Relaxed point defects in LiBiSeTe (R3m)

Each is one defect in a periodic cell, named by the atoms that it adds and removes. Nearby atoms may have rearranged, and its site needn't be the most stable one. Unless it was free, the lattice is the bulk crystal's, which may come from another functional.

One Bi vacancy (Bi15Li16Se16Te16, net moment 1 μB), relaxed in r2SCAN+rVV10:
63
Lattice="8.4563 -4.8823 -6.8695 0 9.7645 -6.8695 16.9126 9.7645 -6.8695" pbc="T T T"
Te 21.111 12.19 -18.711
Bi 21.045 9.775 -16.807
Bi 18.902 13.242 -16.85
Se 21.109 7.336 -15.065
Se 16.811 7.454 -15.116
Se 19.065 11.028 -15.085
Se 16.903 14.623 -15.077
Se 12.683 7.32 -15.014
Se 14.571 11.18 -14.837
Li 21.029 12.163 -13.939
Li 18.987 8.581 -13.836
Li 23.248 8.559 -13.827
Li 16.94 12.141 -13.81
Li 19.019 15.843 -13.833
Li 14.784 8.591 -13.741
Te 6.32 6.1 -11.863
Te 18.951 6.102 -11.897
Te 16.776 2.26 -11.792
Te 8.447 2.428 -11.845
Te 12.698 2.4 -11.81
Te 10.55 6.087 -11.835
Te 14.777 6.106 -11.829
Te 8.442 9.796 -11.831
Te 12.65 9.768 -11.793
Te 16.9 9.776 -11.807
Te 10.577 13.398 -11.839
Te 14.798 13.436 -11.806
Bi 8.45 -0.016 -10.007
Bi 6.308 3.646 -9.965
Bi 10.575 3.658 -9.993
Bi 4.132 7.27 -10.038
Bi 8.453 7.312 -10.005
Bi 16.894 7.28 -9.965
Bi 10.6 10.976 -9.969
Bi 14.784 3.589 -9.89
Bi 12.698 7.303 -9.928
Bi 6.314 10.96 -9.921
Bi 14.791 11.004 -9.946
Bi 12.804 0.037 -9.762
Se 6.292 8.646 -8.281
Se 8.443 -2.445 -8.201
Se 10.678 1.142 -8.242
Se 6.381 1.279 -8.167
Se 4.239 4.902 -8.226
Se 8.419 4.875 -8.194
Se 12.62 4.914 -8.202
Se 2.113 8.511 -8.215
Se 10.513 8.541 -8.207
Se 14.763 8.52 -8.2
Li 6.289 6.164 -7.089
Li 8.499 2.421 -7.014
Li 16.909 9.748 -6.974
Li 10.541 -1.242 -6.944
Li 12.54 2.537 -6.865
Li 10.521 6.104 -6.942
Li 14.771 6.075 -6.947
Li 4.196 9.697 -6.923
Li 12.651 9.743 -6.943
Li 8.39 9.328 -6.75
Te 4.229 0.05 -4.974
Te 2.192 3.674 -4.923
Te 7.829 4.266 -3.332
Bi 2.108 1.244 -3.094
